Relaxed structures from a DFT study of an O vacancy holding one H in amorphous InGaZnO4 of low density (5.53 g/cm³)

They can include metastable forms and reference structures, such as a clean host or a free molecule. Learned potentials proposed many of the starting structures, and made any amorphous part.

A periodic cell (24 Ga, 1 H, 24 In, 95 O and 24 Zn atoms, charge +1), relaxed in r2SCAN:
168
Lattice="13.1285 0 0 0 13.1285 0 0 0 13.1285" pbc="T T T"
Ga 11.54 0.32 0.011
O 2.624 2.148 0.016
O 1.638 11.92 0.048
O 7.685 0.158 0.148
Zn 6.172 3.567 0.114
O 1.301 7.484 0.241
Zn 0.01 10.715 0.294
O 11.218 11.569 0.371
In 5.619 9.914 0.513
Zn 1.451 0.681 0.649
O 0.395 4.046 0.694
O 2.904 5.251 0.732
O 6.056 7.977 0.747
Ga 6.004 0.396 0.76
In 10.006 6.492 0.762
Zn 9.827 10.004 0.777
O 3.491 9.672 0.852
O 10.777 8.445 1.007
O 5.847 5.205 1.117
O 5.226 11.873 1.093
O 12.803 1.004 1.169
Zn 9.324 2.855 1.234
O 8.002 10.579 1.178
O 10.592 4.447 1.294
Zn 0.361 5.987 1.259
Ga 2.094 8.604 1.427
In 3.208 11.608 1.565
Zn 3.958 1.953 1.787
O 0.597 9.763 1.923
Zn 12.901 2.622 2.025
Ga 4.208 5.108 2.028
O 2.739 0.424 2.164
Zn 12.136 8.55 2.284
O 5.763 1.221 2.391
O 8.742 6.508 2.367
In 6.68 6.935 2.457
O 12.913 6.833 2.833
O 3.873 3.515 2.878
O 9.579 2.615 3.086
O 4.659 6.457 3.206
O 2.433 8.189 3.177
In 7.721 10.771 3.237
Zn 10.784 4.159 3.395
O 12.661 3.624 3.507
O 7.175 8.808 3.495
O 2.923 11.186 3.689
Zn 1.508 9.846 3.826
O 5.849 11.571 3.835
Ga 5.932 0.312 3.961
Zn 2.424 0.169 4.095
O 11.044 8.217 4.131
In 9.306 6.937 4.307
Ga 3.672 7.525 4.318
O 7.674 0.4 4.512
Ga 8.804 1.886 4.535
O 7.166 6.37 4.516
O 9.296 11.015 4.518
O 1.79 1.903 4.593
Ga 12.686 7.351 4.571
Ga 4.431 10.768 4.74
O 4.385 0.859 4.887
In 3.59 3.05 4.923
O 10.403 5.288 4.905
Ga 0.572 3.219 4.955
O 0.485 8.888 5.048
O 4.666 8.959 4.993
H 1.394 12.416 5.211
Ga 6.944 4.806 5.342
Zn 10.261 9.569 5.31
O 1.969 4.368 5.397
O 7.881 3.186 5.475
In 6.713 8.556 5.516
O 9.953 1.038 5.726
O 5.208 4.3 5.652
Zn 8.992 12.475 5.721
O 13.027 6.265 6.007
O 3.126 6.884 5.999
O 8.792 8.192 5.985
O 12.474 3.238 6.308
Ga 1.655 5.815 6.421
O 4.35 11.572 6.377
O 7.002 10.461 6.589
Ga 4.215 0.422 6.738
In 11.383 5.022 6.759
Zn 0.272 9.498 6.797
O 11.397 9.891 6.825
Ga 1.243 12.46 6.836
In 11.47 1.588 6.998
O 7.654 5.201 7.039
O 3.95 2.412 7.106
O 12.6 12.928 7.055
Ga 8.244 3.464 7.346
Ga 5.191 3.746 7.42
O 6.261 7.742 7.418
O 1.459 10.781 7.515
O 2.596 0.258 7.638
O 10.021 3.393 7.651
In 4.365 7.062 7.744
Ga 5.74 11.383 7.691
O 9.328 11.929 7.687
O 10.524 6.712 7.829
In 8.293 7.009 7.795
Zn 11.34 11.675 7.754
O 5.661 0.129 7.871
Ga 8.334 10.32 7.876
O 6.675 2.94 8.151
O 1.638 5.75 8.285
O 4.567 5.109 8.479
In 11.137 8.66 8.528
O 0.147 8.561 8.605
Zn 2.752 1.935 8.666
Zn 2.92 10.278 8.673
O 3.038 8.258 8.767
O 9.005 8.874 8.79
O 1.012 2.57 8.877
O 11.936 4.813 8.934
O 11.387 1.246 9.067
Ga 1.462 7.395 9.136
O 4.736 10.716 9.155
O 7.211 11.031 9.169
Zn 6.011 1.538 9.258
O 11.618 10.65 9.418
Zn 8.397 12.628 9.383
In 10.712 3.077 9.721
Ga 10.653 5.984 9.677
O 8.734 6.13 9.704
In 0.717 4.409 9.753
Zn 6.014 9.523 10.046
Zn 0.3 10.101 9.966
O 4.267 2.399 10.126
In 0.047 1.213 10.218
O 8.706 2.748 10.221
O 2.004 10.72 10.381
O 6.94 0.389 10.456
In 4.306 4.599 10.478
O 11.049 7.621 10.524
Zn 5.489 12.12 10.567
O 6.724 7.964 10.729
O 0.825 6.81 10.781
O 1.97 0.735 10.869
In 8.791 8.029 10.963
O 12.585 3.086 11.086
O 10.404 4.718 11.142
O 9.382 12.565 11.088
O 2.275 4.399 11.23
In 8.276 4.61 11.246
O 4.153 6.535 11.313
In 11.034 11.183 11.314
Ga 2.331 12.128 11.418
O 6.173 4.647 11.469
O 12.37 12.904 11.546
Ga 3.716 1.474 11.685
O 4.081 12.758 11.707
In 8.523 1.398 11.796
Ga 12.581 7.676 11.821
O 12.689 9.556 11.844
O 6.18 10.642 11.763
O 9.373 9.866 11.865
Zn 2.473 6.608 12.123
In 6.027 6.667 12.279
In 8.003 11.462 12.302
O 8.432 6.49 12.452
In 11.698 4.069 12.679
O 11.998 6.288 12.925
O 10.388 1.745 12.953
O 5.176 1.864 13
O 8.046 3.191 12.967
Ga 2.042 3.878 13.003

A periodic cell (24 Ga, 1 H, 24 In, 95 O and 24 Zn atoms, charge +1), relaxed in HSE06:
168
Lattice="13.1285 0 0 0 13.1285 0 0 0 13.1285" pbc="T T T"
Ga 11.537 0.306 0.02
O 2.607 2.155 0.001
O 1.654 11.915 0.046
O 7.646 0.144 0.117
Zn 6.188 3.567 0.115
O 1.338 7.473 0.258
Zn 0.024 10.707 0.287
O 11.24 11.555 0.362
In 5.572 9.899 0.479
Zn 1.452 0.674 0.644
O 0.4 4.073 0.678
O 2.928 5.227 0.739
O 6.064 7.985 0.745
Ga 5.985 0.379 0.758
In 9.992 6.497 0.776
Zn 9.86 10.012 0.775
O 3.477 9.679 0.851
O 10.759 8.431 1.042
O 5.858 5.207 1.128
O 5.21 11.851 1.083
O 12.802 1.009 1.156
Zn 9.356 2.842 1.217
O 8.044 10.594 1.194
O 10.607 4.453 1.262
Zn 0.38 6.009 1.265
Ga 2.098 8.603 1.44
In 3.206 11.608 1.574
Zn 3.967 1.95 1.796
O 0.599 9.754 1.921
Zn 12.898 2.65 1.984
Ga 4.223 5.099 2.036
O 2.738 0.42 2.158
Zn 12.135 8.538 2.295
O 5.763 1.189 2.392
O 8.737 6.518 2.378
In 6.68 6.941 2.461
O 12.931 6.837 2.849
O 3.894 3.51 2.895
O 9.56 2.633 3.088
O 4.66 6.462 3.201
O 2.451 8.204 3.186
In 7.719 10.741 3.23
Zn 10.787 4.139 3.414
O 12.656 3.587 3.51
O 7.154 8.799 3.507
O 2.936 11.183 3.686
Zn 1.504 9.847 3.826
O 5.871 11.568 3.84
Ga 5.942 0.307 3.969
Zn 2.424 0.176 4.093
O 11.037 8.195 4.144
In 9.302 6.916 4.316
Ga 3.682 7.527 4.321
O 7.67 0.427 4.538
Ga 8.805 1.899 4.542
O 7.168 6.356 4.507
O 9.278 11.007 4.515
O 1.803 1.905 4.614
Ga 12.683 7.353 4.582
Ga 4.445 10.766 4.733
O 4.397 0.861 4.891
In 3.591 3.05 4.932
O 10.411 5.287 4.914
Ga 0.573 3.211 4.955
O 0.473 8.893 5.049
O 4.671 8.958 4.997
H 1.368 12.396 5.193
Ga 6.939 4.808 5.348
Zn 10.253 9.559 5.304
O 1.967 4.36 5.401
O 7.89 3.202 5.48
In 6.712 8.548 5.524
O 9.965 1.05 5.721
O 5.21 4.292 5.66
Zn 8.998 12.485 5.705
O 13.03 6.257 6.004
O 3.131 6.871 5.995
O 8.78 8.172 5.978
O 12.473 3.234 6.308
Ga 1.654 5.809 6.416
O 4.358 11.574 6.364
O 6.987 10.438 6.609
Ga 4.213 0.416 6.731
In 11.388 5.019 6.761
Zn 0.261 9.509 6.798
O 11.383 9.883 6.829
Ga 1.231 12.46 6.828
In 11.477 1.587 6.993
O 7.655 5.21 7.038
O 12.586 12.922 7.038
O 3.961 2.415 7.11
Ga 8.247 3.481 7.342
Ga 5.192 3.751 7.426
O 6.252 7.716 7.406
O 1.458 10.787 7.508
O 2.583 0.273 7.603
O 10.019 3.406 7.658
In 4.361 7.054 7.735
Ga 5.727 11.376 7.691
O 9.316 11.925 7.681
O 10.523 6.711 7.827
In 8.291 7.01 7.794
Zn 11.33 11.666 7.753
O 5.638 0.119 7.881
Ga 8.326 10.324 7.881
O 6.681 2.952 8.148
O 1.622 5.751 8.279
O 4.561 5.112 8.486
In 11.128 8.661 8.524
Zn 2.75 1.936 8.65
O 0.136 8.563 8.604
Zn 2.913 10.264 8.681
O 3.032 8.238 8.751
O 9 8.872 8.779
O 1.021 2.572 8.911
O 11.94 4.821 8.934
O 11.418 1.281 9.058
Ga 1.45 7.395 9.122
Zn 6.003 1.548 9.245
O 4.737 10.703 9.15
O 7.205 11.031 9.171
O 11.605 10.647 9.425
Zn 8.388 12.623 9.388
In 10.716 3.087 9.715
In 0.719 4.409 9.743
Ga 10.643 5.989 9.66
O 8.729 6.138 9.703
Zn 0.289 10.098 9.97
O 4.26 2.419 10.143
Zn 6.027 9.53 10.055
In 0.043 1.234 10.247
O 8.732 2.749 10.245
O 6.943 0.408 10.438
O 1.994 10.728 10.379
In 4.318 4.612 10.484
O 11.043 7.622 10.506
Zn 5.506 12.127 10.561
O 0.828 6.837 10.777
O 6.737 7.976 10.759
O 1.955 0.729 10.881
In 8.796 8.024 10.966
O 12.575 3.109 11.094
O 10.405 4.732 11.123
O 9.362 12.541 11.095
O 2.272 4.431 11.227
In 8.286 4.605 11.252
O 4.174 6.531 11.329
In 11.022 11.191 11.309
Ga 2.337 12.129 11.414
O 6.186 4.659 11.471
O 12.346 12.914 11.539
Ga 3.709 1.48 11.688
O 4.082 12.771 11.681
In 8.519 1.385 11.799
Ga 12.567 7.683 11.789
O 12.684 9.551 11.84
O 6.185 10.649 11.771
O 9.379 9.858 11.866
Zn 2.479 6.607 12.109
In 6.041 6.667 12.286
In 8.008 11.441 12.328
O 8.452 6.486 12.448
In 11.725 4.161 12.651
O 11.998 6.324 12.923
O 10.34 1.674 12.979
O 5.153 1.866 13.028
O 8.052 3.185 12.957
Ga 2.05 3.886 12.995

A periodic cell (24 Ga, 24 In, 96 O and 24 Zn atoms), relaxed in r2SCAN:
168
Lattice="13.1285 0 0 0 13.1285 0 0 0 13.1285" pbc="T T T"
Ga 11.515 0.327 0.013
O 1.633 11.958 0.01
O 7.683 0.17 0.134
Zn 6.16 3.574 0.132
O 1.348 7.541 0.338
Zn 0.026 10.72 0.29
O 11.203 11.586 0.382
In 5.588 9.919 0.499
Zn 1.412 0.7 0.618
O 0.42 4.089 0.683
O 2.946 5.235 0.671
Ga 6.012 0.418 0.76
In 10.019 6.514 0.789
O 6.069 7.993 0.759
O 3.474 9.692 0.805
Zn 9.852 10.027 0.788
O 5.846 5.215 1.143
O 10.765 8.459 1.078
O 5.244 11.893 1.07
O 12.773 1.039 1.163
Zn 9.351 2.873 1.222
O 8.023 10.593 1.178
O 10.624 4.463 1.278
Zn 0.388 6.039 1.253
Ga 2.082 8.7 1.544
In 3.224 11.652 1.509
Zn 3.95 1.931 1.83
Zn 12.902 2.665 2.005
Ga 4.189 5.116 2.031
O 0.567 9.851 1.966
O 2.675 0.458 2.14
Zn 12.166 8.592 2.318
O 5.776 1.234 2.39
O 8.729 6.465 2.379
In 6.667 6.933 2.472
O 12.888 6.831 2.834
O 3.841 3.521 2.874
O 9.621 2.643 3.079
O 4.605 6.503 3.18
In 7.771 10.761 3.235
O 2.373 8.317 3.283
Zn 10.817 4.19 3.395
O 12.691 3.644 3.508
O 7.247 8.789 3.506
O 3.096 11.148 3.534
O 5.949 11.596 3.852
Zn 2.039 0.068 3.976
Ga 5.997 0.34 3.968
Zn 1.39 10.172 4.01
O 11.052 8.209 4.153
In 9.297 6.949 4.304
Ga 3.635 7.581 4.321
O 7.754 0.422 4.471
Ga 8.853 1.92 4.536
O 7.138 6.365 4.528
O 9.331 11.016 4.531
O 1.777 1.86 4.595
Ga 12.715 7.353 4.577
Ga 4.484 10.776 4.667
O 4.541 0.956 4.929
In 3.597 2.978 4.922
O 10.387 5.292 4.909
Ga 0.581 3.198 4.964
O 4.707 8.961 4.986
O 1.063 11.922 4.983
O 0.513 8.851 5.091
Zn 10.284 9.564 5.318
O 1.991 4.321 5.431
Ga 6.923 4.8 5.359
O 7.899 3.201 5.473
In 6.722 8.549 5.522
O 9.983 1.066 5.741
O 5.195 4.266 5.663
Zn 9.034 12.499 5.701
O 13.037 6.219 5.989
O 3.129 6.873 5.998
O 8.793 8.182 5.999
O 12.459 3.24 6.297
O 4.357 11.548 6.326
Ga 1.665 5.793 6.421
O 6.997 10.453 6.597
Ga 4.185 0.385 6.681
In 11.376 5.025 6.754
Zn 0.281 9.454 6.816
O 11.39 9.892 6.842
Ga 1.143 12.33 6.767
In 11.485 1.599 7.04
O 7.635 5.2 7.055
O 3.905 2.388 7.155
O 12.582 12.954 7.194
O 2.508 0.221 7.437
Ga 8.234 3.465 7.352
Ga 5.154 3.71 7.431
O 6.26 7.747 7.436
O 10.012 3.417 7.668
In 4.368 7.047 7.731
Ga 5.71 11.366 7.668
O 9.306 11.938 7.682
O 10.514 6.708 7.835
In 8.285 7.006 7.805
O 1.311 10.765 7.758
Zn 11.304 11.673 7.75
O 5.57 0.096 7.908
Ga 8.322 10.326 7.882
O 6.664 2.907 8.127
O 1.634 5.734 8.294
O 4.58 5.105 8.484
In 11.122 8.662 8.535
Zn 2.667 1.803 8.623
O 0.116 8.498 8.608
Zn 2.921 10.231 8.724
O 0.942 2.515 8.816
O 3.03 8.228 8.757
O 8.991 8.879 8.799
O 11.94 4.821 8.941
O 11.309 1.254 9.108
O 4.735 10.684 9.142
Zn 5.967 1.527 9.247
Ga 1.456 7.375 9.163
O 7.202 11.037 9.179
O 11.602 10.651 9.416
Zn 8.404 12.629 9.388
In 10.694 3.099 9.739
In 0.725 4.349 9.706
Ga 10.652 5.992 9.677
O 8.731 6.137 9.719
Zn 0.337 10.206 9.784
Zn 6.026 9.518 10.044
O 4.274 2.408 10.128
In 0.007 1.178 10.193
O 8.685 2.785 10.234
O 6.947 0.404 10.441
In 4.293 4.61 10.482
O 11.04 7.629 10.525
O 2.032 10.62 10.466
Zn 5.503 12.121 10.547
O 1.987 0.678 10.68
O 6.722 7.962 10.749
O 0.864 6.873 10.842
In 8.789 8.03 10.978
O 12.592 3.079 11.086
O 9.387 12.553 11.092
O 2.264 4.381 11.172
O 10.408 4.738 11.151
In 8.271 4.628 11.277
O 4.144 6.551 11.324
In 11.053 11.159 11.328
Ga 2.333 12.118 11.38
O 6.161 4.661 11.489
O 12.371 12.904 11.56
Ga 3.721 1.478 11.659
O 4.079 12.766 11.683
In 8.516 1.406 11.786
Ga 12.576 7.73 11.8
O 6.181 10.647 11.758
O 12.661 9.596 11.851
O 9.376 9.858 11.877
Zn 2.497 6.713 12.183
In 6.012 6.674 12.299
In 8.008 11.46 12.31
O 8.443 6.498 12.473
In 11.742 4.136 12.66
O 10.36 1.739 12.942
Ga 2.046 3.887 12.95
O 12.012 6.342 12.922
O 5.14 1.879 13.027
O 2.562 2.132 13.041
O 8.036 3.199 12.981

A periodic cell (24 Ga, 1 H, 24 In, 95 O and 24 Zn atoms, charge -1), relaxed in r2SCAN:
168
Lattice="13.1285 0 0 0 13.1285 0 0 0 13.1285" pbc="T T T"
Ga 11.53 0.275 0.039
O 7.65 0.115 0.132
O 2.763 2.282 0.055
Zn 6.197 3.557 0.131
O 1.669 11.833 0.089
O 1.329 7.583 0.285
Zn 0.053 10.636 0.304
Zn 1.492 0.721 0.355
O 11.215 11.546 0.413
In 5.538 9.913 0.564
O 0.475 4.152 0.69
O 2.986 5.347 0.735
Ga 5.976 0.369 0.756
In 10.045 6.508 0.803
O 6.13 8.002 0.771
Zn 9.827 10.06 0.82
O 12.871 1.103 1.01
O 5.894 5.201 1.145
O 10.698 8.469 1.087
O 3.482 9.596 1.095
O 5.116 11.885 1.056
Zn 9.396 2.829 1.207
O 7.991 10.607 1.206
O 10.65 4.439 1.266
Zn 0.443 6.099 1.289
Ga 2.008 8.619 1.7
In 3.12 11.598 1.679
Zn 3.922 1.94 1.818
Zn 12.955 2.685 1.932
O 0.508 9.736 1.955
O 2.64 0.478 2.059
Ga 4.249 5.153 2.065
Zn 12.08 8.613 2.341
O 5.742 1.211 2.379
O 8.796 6.454 2.422
In 6.743 6.943 2.493
O 12.692 6.758 2.808
O 3.861 3.541 2.879
O 9.629 2.644 3.075
O 4.752 6.478 3.244
O 2.206 7.628 3.212
In 7.759 10.79 3.265
H 0.393 12.204 3.261
Zn 10.832 4.199 3.376
O 12.687 3.582 3.484
O 7.264 8.81 3.512
Zn 1.421 0.245 3.607
O 2.955 11.034 3.677
O 5.883 11.572 3.837
Ga 5.998 0.318 3.95
O 11.146 8.256 4.207
In 9.412 6.961 4.335
Ga 3.627 7.515 4.301
O 7.776 0.379 4.413
Ga 8.853 1.904 4.516
Ga 12.95 7.482 4.481
Zn 1.147 10.895 4.48
O 9.35 11.022 4.531
O 1.74 1.812 4.577
O 7.237 6.381 4.565
Ga 4.433 10.734 4.694
In 3.653 2.939 4.885
Ga 0.588 3.199 4.935
O 10.397 5.242 4.934
O 4.691 8.915 4.94
O 4.638 0.982 4.982
O 0.641 9.054 5.019
Zn 10.32 9.59 5.336
Ga 6.974 4.807 5.363
O 7.917 3.184 5.469
O 2.028 4.245 5.472
In 6.735 8.52 5.508
O 9.978 1.075 5.742
O 5.24 4.278 5.65
Zn 9.066 12.497 5.708
O 0.009 6.298 5.911
O 3.182 6.828 6.013
O 8.831 8.201 6.006
O 12.523 3.253 6.322
Ga 1.713 5.765 6.411
O 4.379 11.506 6.354
O 7.016 10.434 6.593
Ga 1.181 12.205 6.598
Ga 4.201 0.318 6.67
In 11.461 5.062 6.735
Zn 0.349 9.471 6.823
O 11.448 9.898 6.845
In 11.503 1.601 7.031
O 12.6 12.946 7.031
O 3.925 2.426 7.081
O 7.662 5.173 7.08
O 2.471 0.232 7.314
Ga 8.267 3.433 7.351
Ga 5.2 3.727 7.419
O 6.293 7.732 7.425
O 10.05 3.393 7.666
In 4.402 7.041 7.742
Ga 5.74 11.336 7.689
Zn 11.367 11.689 7.746
O 9.333 11.921 7.677
O 10.559 6.704 7.816
In 8.324 6.994 7.793
O 5.543 0.068 7.947
Ga 8.348 10.307 7.876
O 1.298 10.797 7.901
Zn 2.358 2.009 8.018
O 6.679 2.863 8.1
O 1.649 5.699 8.285
O 4.613 5.1 8.491
In 11.156 8.668 8.532
O 0.145 8.477 8.577
O 3.049 8.207 8.77
O 9.021 8.864 8.796
Zn 2.939 10.22 8.779
O 0.918 2.529 8.945
O 11.979 4.817 8.932
O 11.392 1.242 9.108
Ga 1.469 7.352 9.14
O 4.765 10.63 9.146
O 7.224 11.014 9.181
Zn 5.924 1.538 9.28
O 11.609 10.655 9.412
Zn 8.434 12.616 9.379
In 10.729 3.082 9.736
Ga 10.686 5.987 9.663
O 8.768 6.122 9.708
In 0.739 4.41 9.8
Zn 0.366 10.255 9.762
Zn 6.043 9.487 10.075
O 4.379 2.472 10.213
O 8.728 2.759 10.243
In 0.028 1.174 10.307
O 6.983 0.396 10.407
In 4.338 4.611 10.5
O 11.071 7.622 10.512
O 2.064 10.628 10.523
Zn 5.548 12.108 10.516
O 6.764 7.933 10.746
O 0.865 6.81 10.809
In 8.83 8.001 10.98
O 12.6 3.093 11.12
O 10.444 4.736 11.138
O 9.378 12.506 11.098
O 2.307 4.402 11.215
O 1.845 0.737 11.266
In 8.313 4.606 11.28
O 4.185 6.562 11.344
In 11.046 11.116 11.339
O 6.213 4.68 11.498
Ga 2.39 12.079 11.489
O 4.111 12.807 11.563
O 12.329 12.849 11.56
Ga 3.78 1.531 11.693
In 8.503 1.366 11.795
Ga 12.631 7.725 11.805
O 12.671 9.585 11.82
O 6.141 10.614 11.787
O 9.368 9.832 11.894
Zn 2.557 6.771 12.219
In 6.064 6.668 12.324
In 7.984 11.417 12.306
O 8.478 6.476 12.481
In 11.794 4.204 12.664
O 12.017 6.364 12.925
O 10.324 1.635 12.98
O 5.26 1.845 12.966
O 8.074 3.184 12.975
Ga 2.131 3.977 13.01

A periodic cell (24 Ga, 1 H, 24 In, 95 O and 24 Zn atoms, charge -1), relaxed in HSE06:
168
Lattice="13.1285 0 0 0 13.1285 0 0 0 13.1285" pbc="T T T"
Ga 11.536 0.272 0.041
O 2.733 2.292 0.031
O 7.615 0.106 0.098
Zn 6.212 3.559 0.131
O 1.682 11.844 0.084
O 1.344 7.577 0.281
Zn 0.067 10.642 0.299
Zn 1.491 0.721 0.366
O 11.25 11.544 0.401
In 5.472 9.893 0.509
O 0.473 4.178 0.671
O 2.988 5.331 0.749
Ga 5.971 0.35 0.772
In 10.032 6.512 0.82
O 6.127 8.016 0.773
Zn 9.887 10.071 0.826
O 12.867 1.114 1.003
O 3.454 9.62 1.042
O 5.894 5.21 1.142
O 10.684 8.451 1.132
O 5.121 11.858 1.06
Zn 9.413 2.823 1.199
O 10.66 4.442 1.24
O 8.077 10.643 1.233
Zn 0.472 6.114 1.302
Ga 2.013 8.624 1.683
In 3.126 11.609 1.676
Zn 3.949 1.945 1.805
Zn 12.945 2.721 1.893
O 0.512 9.728 1.944
O 2.662 0.483 2.047
Ga 4.257 5.147 2.069
Zn 12.101 8.589 2.341
O 5.76 1.178 2.395
O 8.783 6.457 2.431
In 6.739 6.951 2.497
O 12.726 6.758 2.829
O 3.886 3.533 2.887
O 9.603 2.661 3.079
O 2.261 7.646 3.179
H 0.422 12.204 3.215
O 4.767 6.464 3.25
In 7.759 10.758 3.261
Zn 10.829 4.18 3.393
O 12.676 3.551 3.486
O 7.246 8.798 3.527
Zn 1.444 0.251 3.606
O 2.979 11.019 3.657
O 5.911 11.569 3.853
Ga 6.009 0.313 3.972
O 11.121 8.224 4.218
In 9.393 6.936 4.346
Ga 3.643 7.511 4.297
O 7.772 0.408 4.457
Ga 8.853 1.919 4.529
Ga 12.896 7.46 4.515
Zn 1.157 10.856 4.453
O 9.331 11.013 4.535
O 1.744 1.82 4.581
O 7.234 6.369 4.563
Ga 4.449 10.728 4.686
In 3.651 2.936 4.886
Ga 0.583 3.196 4.933
O 10.409 5.246 4.942
O 4.697 8.91 4.945
O 4.647 0.988 4.993
O 0.622 9.018 5.014
Zn 10.302 9.573 5.331
Ga 6.959 4.81 5.375
O 7.923 3.203 5.479
O 2.021 4.241 5.467
In 6.731 8.51 5.519
O 9.994 1.084 5.736
O 5.236 4.268 5.661
Zn 9.067 12.507 5.698
O 13.125 6.272 5.925
O 3.179 6.818 6.006
O 8.814 8.178 6.005
O 12.518 3.241 6.322
O 4.389 11.505 6.342
Ga 1.709 5.758 6.403
O 6.999 10.41 6.616
Ga 1.165 12.188 6.577
Ga 4.195 0.308 6.664
In 11.453 5.049 6.745
Zn 0.334 9.475 6.811
O 11.429 9.882 6.845
In 11.51 1.59 7.025
O 12.585 12.935 7.027
O 3.912 2.43 7.082
O 7.658 5.185 7.083
O 2.46 0.221 7.279
Ga 8.26 3.451 7.352
Ga 5.183 3.725 7.426
O 6.277 7.706 7.418
O 10.039 3.405 7.674
In 4.39 7.029 7.731
Ga 5.727 11.332 7.693
Zn 11.355 11.673 7.739
O 9.322 11.917 7.673
O 10.552 6.701 7.819
In 8.317 6.996 7.801
Ga 8.34 10.311 7.881
O 1.298 10.788 7.892
O 5.517 0.06 7.957
Zn 2.329 1.98 7.987
O 6.674 2.878 8.099
O 1.635 5.7 8.276
O 4.601 5.101 8.498
In 11.148 8.666 8.529
O 0.131 8.475 8.567
O 3.043 8.187 8.758
O 9.017 8.864 8.786
Zn 2.938 10.203 8.79
O 11.981 4.824 8.934
O 0.945 2.535 8.976
O 11.422 1.282 9.098
Ga 1.454 7.353 9.123
O 4.767 10.621 9.148
O 7.219 11.016 9.182
Zn 5.921 1.548 9.274
O 11.598 10.649 9.414
Zn 8.428 12.606 9.392
In 10.731 3.097 9.727
Ga 10.677 5.993 9.653
O 8.763 6.134 9.713
Zn 0.363 10.266 9.732
In 0.745 4.411 9.787
Zn 6.065 9.5 10.084
In 0.024 1.205 10.33
O 4.403 2.497 10.259
O 8.754 2.759 10.269
O 6.987 0.412 10.395
In 4.354 4.628 10.509
O 11.066 7.625 10.499
O 2.052 10.646 10.516
Zn 5.56 12.12 10.524
O 0.863 6.838 10.8
O 6.782 7.953 10.784
In 8.84 7.999 10.991
O 12.597 3.124 11.124
O 10.444 4.745 11.121
O 9.364 12.483 11.11
O 2.305 4.45 11.211
O 1.84 0.733 11.25
In 8.323 4.603 11.287
In 11.048 11.122 11.334
O 4.209 6.559 11.365
O 6.231 4.695 11.501
Ga 2.39 12.09 11.483
O 12.307 12.87 11.544
O 4.109 12.819 11.558
Ga 3.776 1.537 11.706
In 8.505 1.354 11.797
Ga 12.625 7.739 11.787
O 12.662 9.589 11.82
O 6.156 10.628 11.796
O 9.383 9.826 11.898
Zn 2.551 6.761 12.193
In 6.08 6.671 12.336
In 8.001 11.396 12.345
O 8.499 6.474 12.482
In 11.809 4.278 12.639
O 12.007 6.4 12.923
O 10.287 1.58 13.008
O 5.221 1.847 13.032
O 8.077 3.176 12.967
Ga 2.129 3.989 12.997
